Relaxed surfaces of CH (P-3m1)

Miller indices refer to the conventional cell with roughly a = 2.5 Å, c = 4.5 Å. A slab's termination, or an adsorbate's site, needn't be the most stable one. Unless it was free, the lattice is the bulk crystal's, which may come from another functional.

A (0001) slab (6 C and 6 H atoms), relaxed in r2SCAN+rVV10:
12
Lattice="2.5246 0 0 -1.2623 2.1864 0 0 0 24.9288" pbc="T T F"
H 1.262 0.729 6.51
C 1.262 0.729 7.615
C 0 1.458 8.074
H 0 1.458 9.18
H 1.262 0.729 11.13
C 1.262 0.729 12.235
C 0 1.458 12.694
H 0 1.458 13.799
H 1.262 0.729 15.749
C 1.262 0.729 16.854
C 0 1.458 17.314
H 0 1.458 18.419
